Relaxed structures: Pm-3m SrTiO3(100) on I4/mmm OsAl2(001)

5 cells of SrTiO3(100) on 8 of OsAl2(001), with [02-1] along [1-10]; the film is strained by +2.1% and +2.1% in the plane and −1.0% along its normal. The learned potential PET-MAD placed the film on the substrate, for up to three pairs of terminations. DFT then relaxed up to 6 Å on each side of the interface, with the rest of the substrate held and the rest of the film rigid, and the same atoms of each slab alone.

The strained slab of Pm-3m SrTiO3(100) alone (75 O, 25 Sr and 25 Ti atoms), relaxed in r2SCAN+rVV10:
125
Lattice="6.2982 6.2982 0 -6.2982 6.2982 0 0 0 30.72" pbc="T T F"
O -1.05 2.417 6.699
O 1.447 3.721 6.699
O 3.989 4.936 6.699
O -2.332 4.98 6.699
O -6.111 6.24 6.699
O 0.21 6.196 6.699
O -3.569 7.456 6.699
O 2.707 7.5 6.699
O -1.072 8.759 6.699
O 1.469 9.974 6.699
Ti 0.639 1.715 6.773
Ti 1.898 5.494 6.773
Ti -1.881 6.754 6.772
Ti 3.158 9.273 6.773
Ti -0.621 10.533 6.773
Sr -0.574 4.258 8.477
Sr -4.353 5.518 8.477
Sr 4.464 6.778 8.477
Sr 0.685 8.037 8.477
Sr -3.094 9.297 8.477
O 0.809 1.799 8.594
O -2.97 3.059 8.594
O 2.068 5.578 8.594
O -1.711 6.838 8.594
O -0.451 10.617 8.594
Ti 0.65 1.722 10.54
O -1.088 2.413 10.528
O 1.421 3.693 10.528
O 3.95 4.932 10.528
O -2.358 4.952 10.528
Ti 1.91 5.501 10.54
O -6.137 6.212 10.528
O 0.171 6.192 10.528
Ti -1.869 6.76 10.54
O -3.608 7.451 10.528
O 2.68 7.471 10.528
O -1.098 8.731 10.528
Ti 3.169 9.28 10.54
O 1.431 9.97 10.528
Ti -0.61 10.539 10.54
O 0.758 1.775 12.449
O -3.021 3.034 12.449
Sr -0.502 4.294 12.449
Sr -4.281 5.553 12.449
O 2.017 5.553 12.449
O -1.762 6.813 12.449
Sr 4.537 6.813 12.449
Sr 0.758 8.073 12.449
Sr -3.021 9.332 12.449
O -0.502 10.592 12.449
Ti 0.758 1.775 14.381
O -1.132 2.404 14.381
Ti -3.021 3.034 14.381
O 1.388 3.664 14.381
O -2.391 4.924 14.381
O 3.907 4.924 14.381
Ti 2.017 5.553 14.381
O -6.17 6.183 14.381
O 0.128 6.183 14.381
Ti -1.762 6.813 14.381
O -3.651 7.443 14.381
O 2.647 7.443 14.381
O -1.132 8.703 14.381
O 1.388 9.962 14.381
Ti -0.502 10.592 14.381
O 0.758 1.775 16.313
O -3.021 3.034 16.313
Sr -0.502 4.294 16.313
Sr -4.281 5.553 16.313
O 2.017 5.553 16.313
O -1.762 6.813 16.313
Sr 4.537 6.813 16.313
Sr 0.758 8.073 16.313
Sr -3.021 9.332 16.313
O -0.502 10.592 16.313
Ti 0.758 1.775 18.245
O -1.132 2.404 18.245
Ti -3.021 3.034 18.245
O 1.388 3.664 18.245
O -2.391 4.924 18.245
O 3.907 4.924 18.245
Ti 2.017 5.553 18.245
O -6.17 6.183 18.245
O 0.128 6.183 18.245
Ti -1.762 6.813 18.245
O -3.651 7.443 18.245
O 2.647 7.443 18.245
O -1.132 8.703 18.245
O 1.388 9.962 18.245
Ti -0.502 10.592 18.245
Sr -0.494 4.298 20.105
Sr -4.273 5.558 20.105
Sr 4.545 6.817 20.105
Sr 0.766 8.077 20.105
Sr -3.013 9.336 20.105
O 0.752 1.772 20.156
O -3.027 3.031 20.156
O 2.011 5.551 20.156
O -1.768 6.81 20.156
O -0.508 10.589 20.156
O -1.133 2.408 22.104
O 1.389 3.661 22.104
O -2.389 4.921 22.104
O 3.906 4.928 22.104
O -6.168 6.18 22.104
O 0.127 6.187 22.104
O -3.652 7.447 22.104
O 2.649 7.44 22.104
O -1.13 8.7 22.104
O 1.387 9.966 22.104
Ti 0.782 1.787 22.154
Ti -2.997 3.047 22.154
Ti 2.041 5.566 22.154
Ti -1.738 6.826 22.154
Ti -0.478 10.605 22.154
Sr -0.481 4.308 23.781
Sr -4.26 5.568 23.781
Sr 4.557 6.827 23.781
Sr 0.779 8.087 23.781
Sr -3 9.346 23.781
O 0.744 1.767 24.024
O 2.004 5.546 24.024
O -1.775 6.806 24.024
O 3.264 9.325 24.024
O -0.515 10.585 24.024

The interface (96 Al, 75 O, 48 Os, 25 Sr and 25 Ti atoms), relaxed in r2SCAN+rVV10:
269
Lattice="6.2982 6.2982 0 -6.2982 6.2982 0 0 0 56" pbc="T T F"
Al -3.143 3.151 6.586
Al 0.006 3.151 6.586
Al -6.293 6.3 6.586
Al -3.143 6.3 6.586
Al 0.006 6.3 6.586
Al 3.155 6.3 6.586
Al -3.144 9.449 6.586
Al 0.006 9.449 6.586
Os -1.569 1.575 7.901
Os -4.718 4.724 7.901
Os -1.569 4.724 7.901
Os 1.58 4.724 7.901
Os -4.718 7.873 7.901
Os -1.569 7.873 7.901
Os 1.58 7.873 7.901
Os -1.569 11.022 7.901
Al -3.146 3.15 9.222
Al 0.004 3.15 9.222
Al -6.295 6.299 9.222
Al -3.146 6.299 9.222
Al 0.004 6.299 9.222
Al 3.153 6.299 9.222
Al -3.146 9.448 9.222
Al 0.004 9.448 9.222
Al -1.573 1.575 10.701
Al 1.576 1.575 10.701
Al -4.722 4.724 10.701
Al -1.573 4.725 10.701
Al 1.576 4.725 10.701
Al 4.726 4.725 10.701
Al -1.573 7.874 10.701
Al 1.576 7.874 10.701
Os 0 0 12.006
Os -3.149 3.149 12.006
Os 0 3.149 12.006
Os 3.149 3.149 12.006
Os -3.149 6.298 12.006
Os 0 6.298 12.006
Os 3.149 6.298 12.006
Os 0 9.447 12.006
Al -1.575 1.575 13.343
Al 1.575 1.575 13.343
Al -4.724 4.724 13.343
Al -1.575 4.724 13.343
Al 1.575 4.724 13.343
Al 4.724 4.724 13.343
Al -1.575 7.873 13.343
Al 1.575 7.873 13.343
Al 0 0 14.812
Al -3.149 3.149 14.812
Al 0 3.149 14.812
Al 3.149 3.149 14.812
Al -3.149 6.298 14.812
Al 0 6.298 14.812
Al 3.149 6.298 14.812
Al 0 9.447 14.812
Os -1.575 1.575 16.149
Os 1.575 1.575 16.149
Os -4.724 4.724 16.149
Os -1.575 4.724 16.149
Os 1.575 4.724 16.149
Os 4.724 4.724 16.149
Os -1.575 7.873 16.149
Os 1.575 7.873 16.149
Al 0 0 17.486
Al -3.149 3.149 17.486
Al 0 3.149 17.486
Al 3.149 3.149 17.486
Al -3.149 6.298 17.486
Al 0 6.298 17.486
Al 3.149 6.298 17.486
Al 0 9.447 17.486
Al -1.575 1.575 18.954
Al 1.575 1.575 18.954
Al -4.724 4.724 18.954
Al -1.575 4.724 18.954
Al 1.575 4.724 18.954
Al 4.724 4.724 18.954
Al -1.575 7.873 18.954
Al 1.575 7.873 18.954
Os 0 0 20.291
Os -3.149 3.149 20.291
Os 0 3.149 20.291
Os 3.149 3.149 20.291
Os -3.149 6.298 20.291
Os 0 6.298 20.291
Os 3.149 6.298 20.291
Os 0 9.447 20.291
Al -1.575 1.575 21.628
Al 1.575 1.575 21.628
Al -4.724 4.724 21.628
Al -1.575 4.724 21.628
Al 1.575 4.724 21.628
Al 4.724 4.724 21.628
Al -1.575 7.873 21.628
Al 1.575 7.873 21.628
Al 0 0 23.097
Al -3.149 3.149 23.097
Al 0 3.149 23.097
Al 3.149 3.149 23.097
Al -3.149 6.298 23.097
Al 0 6.298 23.097
Al 3.149 6.298 23.097
Al 0 9.447 23.097
Os -1.575 1.575 24.434
Os 1.575 1.575 24.434
Os -4.724 4.724 24.434
Os -1.575 4.724 24.434
Os 1.575 4.724 24.434
Os 4.724 4.724 24.434
Os -1.575 7.873 24.434
Os 1.575 7.873 24.434
Al 0.038 3.107 25.801
Al 3.121 3.18 25.789
Al -3.2 6.291 25.783
Al 0.021 6.293 25.756
Al 3.192 6.295 25.797
Al 6.288 6.297 25.779
Al 3.157 9.433 25.783
Al -0.019 9.496 25.789
Al -1.556 4.67 27.127
Al -1.643 7.919 27.148
Al 1.599 7.903 27.171
Al 1.64 4.725 27.3
Al 1.525 11.025 27.315
Al -1.517 1.528 27.401
Al 1.539 1.551 27.372
Al 4.712 4.773 27.398
Os -0.027 6.334 28.334
Os -3.123 6.239 28.439
Os -3.138 3.157 28.521
Os -0.032 9.422 28.509
Os 3.128 3.139 28.639
Os 0.047 3.207 28.554
Os 3.102 6.34 28.643
Os -6.248 6.256 28.859
Al -1.523 4.759 29.636
Al -1.587 7.781 29.668
Al 1.5 7.912 29.723
Al 1.274 5.144 30.103
Al 1.505 10.686 30.145
Al -1.262 1.793 30.193
Al 4.468 4.791 30.186
Al -4.364 7.572 30.179
O 0.88 5.6 31.831
O 1.517 10.251 31.926
O -1.16 1.969 31.99
O 4.301 4.767 31.999
O -3.969 7.372 31.952
Sr 2.895 7.069 32.445
Sr -0.895 8.718 32.441
Sr 1.555 3.378 32.517
Sr -2.346 4.665 32.463
Sr 0.225 12.354 32.502
O -1.576 6.64 33.747
O 0.946 7.877 33.858
O -0.39 4.096 33.979
Ti 0.311 5.965 34.028
O -2.82 9.13 34.014
O 3.401 9.124 34.018
Ti -1.005 2.203 34.132
O -4.079 5.382 34.149
Ti -3.488 7.251 34.076
Ti 1.561 9.792 34.11
O 0.883 1.603 34.192
Ti 4.081 4.718 34.168
O 2.212 5.308 34.16
O 4.678 6.603 34.194
O -0.313 10.402 34.151
O 0.228 6.033 35.901
O -1.033 2.276 35.995
O 4.083 4.663 36.018
O -3.385 7.268 35.955
O 1.565 9.708 35.973
Sr 1.555 3.462 36.099
Sr -2.226 4.731 36.107
Sr 2.807 7.256 36.09
Sr -0.969 8.511 36.105
Sr 0.296 12.29 36.09
O 0.922 1.581 37.943
Ti -0.967 2.211 37.943
O -0.337 4.101 37.943
Ti 4.072 4.731 37.943
O -4.116 5.36 37.943
O 2.182 5.36 37.943
Ti 0.293 5.99 37.943
O -1.597 6.62 37.943
O 4.701 6.62 37.943
Ti -3.486 7.25 37.943
O 0.922 7.88 37.943
O -2.857 9.139 37.943
O 3.442 9.139 37.943
Ti 1.552 9.769 37.943
O -0.337 10.399 37.943
O -0.967 2.211 39.875
Sr 1.552 3.471 39.875
Sr -2.227 4.731 39.875
O 4.072 4.731 39.875
O 0.293 5.99 39.875
O -3.486 7.25 39.875
Sr 2.812 7.25 39.875
Sr -0.967 8.509 39.875
O 1.552 9.769 39.875
Sr 0.293 12.288 39.875
O 0.922 1.581 41.807
Ti -0.967 2.211 41.807
O -0.337 4.101 41.807
Ti 4.072 4.731 41.807
O -4.116 5.36 41.807
O 2.182 5.36 41.807
Ti 0.293 5.99 41.807
O -1.597 6.62 41.807
O 4.701 6.62 41.807
Ti -3.486 7.25 41.807
O 0.922 7.88 41.807
O -2.857 9.139 41.807
O 3.442 9.139 41.807
Ti 1.552 9.769 41.807
O -0.337 10.399 41.807
O -0.967 2.211 43.74
Sr 1.552 3.471 43.74
Sr -2.227 4.731 43.74
O 4.072 4.731 43.74
O 0.293 5.99 43.74
O -3.486 7.25 43.74
Sr 2.812 7.25 43.74
Sr -0.967 8.509 43.74
O 1.552 9.769 43.74
Sr 0.293 12.288 43.74
Ti -1.078 2.16 45.644
Ti 3.961 4.68 45.644
Ti 0.182 5.939 45.644
Ti -3.597 7.199 45.644
Ti 1.441 9.718 45.644
O 0.969 1.589 45.659
O -2.81 2.848 45.659
O -0.302 4.131 45.659
O -4.081 5.391 45.659
O 2.229 5.368 45.659
O -1.55 6.627 45.659
O 4.737 6.65 45.659
O 0.958 7.91 45.659
O -2.821 9.169 45.659
O -0.291 10.406 45.659
O -0.917 2.233 47.59
O 4.122 4.753 47.59
O 0.342 6.012 47.59
O -3.436 7.272 47.59
O 1.602 9.791 47.59
Sr 1.474 3.437 47.702
Sr -2.305 4.696 47.702
Sr 2.734 7.216 47.702
Sr -1.045 8.475 47.702
Sr 0.214 12.254 47.702
Ti -1.087 2.155 49.411
Ti 3.952 4.675 49.411
Ti 0.173 5.934 49.411
Ti -3.606 7.194 49.411
Ti 1.432 9.713 49.411
O 1.004 1.591 49.49
O -2.775 2.851 49.49
O -0.279 4.156 49.493
O -4.058 5.416 49.493
O 2.263 5.37 49.49
O -1.516 6.63 49.49
O 4.759 6.675 49.493
O 0.981 7.935 49.493
O -2.798 9.194 49.493
O -0.256 10.408 49.49

The strained slab of Pm-3m SrTiO3(100) alone (75 O, 25 Sr and 25 Ti atoms), relaxed in r2SCAN+rVV10:
125
Lattice="6.2982 6.2982 0 -6.2982 6.2982 0 0 0 30.72" pbc="T T F"
O -0.922 2.245 6.693
O 4.115 4.766 6.694
O 0.338 6.025 6.693
O -3.442 7.284 6.694
O 1.596 9.807 6.693
Sr 1.483 3.461 6.935
Sr -2.296 4.721 6.934
Sr 2.743 7.239 6.934
Sr -1.036 8.5 6.935
Sr 0.224 12.278 6.935
O 0.932 1.59 8.62
Ti -1.033 2.201 8.569
O -2.847 2.849 8.618
O -0.341 4.13 8.618
Ti 4.006 4.721 8.57
O -4.119 5.39 8.62
O 2.192 5.369 8.62
Ti 0.227 5.98 8.569
O -1.587 6.628 8.619
O 4.698 6.649 8.62
Ti -3.553 7.24 8.57
O 0.919 7.909 8.618
O -2.86 9.169 8.62
Ti 1.486 9.759 8.569
O -0.328 10.407 8.62
O -0.946 2.237 10.556
Sr 1.53 3.479 10.615
Sr -2.249 4.739 10.615
O 4.093 4.756 10.556
O 0.313 6.016 10.556
O -3.465 7.276 10.556
Sr 2.79 7.258 10.615
Sr -0.989 8.518 10.615
O 1.573 9.795 10.556
Sr 0.271 12.297 10.615
O 0.927 1.6 12.473
Ti -0.963 2.23 12.473
O -2.852 2.86 12.473
O -0.333 4.12 12.473
Ti 4.076 4.749 12.473
O -4.112 5.379 12.473
O 2.186 5.379 12.473
Ti 0.297 6.009 12.473
O -1.592 6.639 12.473
O 4.706 6.639 12.473
Ti -3.482 7.269 12.473
O 0.927 7.899 12.473
O -2.852 9.158 12.473
Ti 1.557 9.788 12.473
O -0.333 10.418 12.473
O -0.963 2.23 14.405
Sr 1.557 3.49 14.405
Sr -2.222 4.749 14.405
O 4.076 4.749 14.405
Sr -6.001 6.009 14.405
O 0.297 6.009 14.405
O -3.482 7.269 14.405
Sr 2.816 7.269 14.405
Sr -0.963 8.528 14.405
O 1.557 9.788 14.405
O 0.927 1.6 16.338
Ti -0.963 2.23 16.338
O -2.852 2.86 16.338
O -0.333 4.12 16.338
Ti 4.076 4.749 16.338
O -4.112 5.379 16.338
O 2.186 5.379 16.338
Ti 0.297 6.009 16.338
O -1.592 6.639 16.338
O 4.706 6.639 16.338
Ti -3.482 7.269 16.338
O 0.927 7.899 16.338
O -2.852 9.158 16.338
Ti 1.557 9.788 16.338
O -0.333 10.418 16.338
O -0.963 2.23 18.27
Sr 1.557 3.49 18.27
Sr -2.222 4.749 18.27
O 4.076 4.749 18.27
Sr -6.001 6.009 18.27
O 0.297 6.009 18.27
O -3.482 7.269 18.27
Sr 2.816 7.269 18.27
Sr -0.963 8.528 18.27
O 1.557 9.788 18.27
O 0.974 1.608 20.189
Ti -1.073 2.179 20.174
O -2.805 2.867 20.189
O -0.297 4.15 20.189
Ti 3.965 4.699 20.174
O -4.076 5.41 20.189
O 2.233 5.386 20.189
Ti 0.186 5.958 20.174
O -1.546 6.646 20.189
O 4.742 6.669 20.189
Ti -3.593 7.218 20.174
O 0.962 7.929 20.189
O -2.816 9.188 20.189
Ti 1.446 9.737 20.174
O -0.286 10.425 20.189
O -0.913 2.252 22.12
O 4.126 4.772 22.12
O 0.347 6.031 22.12
O -3.432 7.291 22.12
O 1.607 9.81 22.12
Sr 1.479 3.455 22.232
Sr -2.3 4.715 22.232
Sr 2.738 7.235 22.232
Sr -1.041 8.494 22.232
Sr 0.219 12.273 22.232
Ti -1.082 2.174 23.941
Ti 3.956 4.694 23.941
Ti 0.177 5.953 23.941
Ti -3.602 7.213 23.941
Ti 1.437 9.732 23.941
O 1.008 1.61 24.02
O -2.771 2.869 24.02
O -0.275 4.175 24.023
O -4.054 5.434 24.023
O 2.268 5.389 24.02
O -1.511 6.648 24.02
O 4.764 6.694 24.023
O 0.985 7.954 24.023
O -2.794 9.213 24.023
O -0.252 10.427 24.02
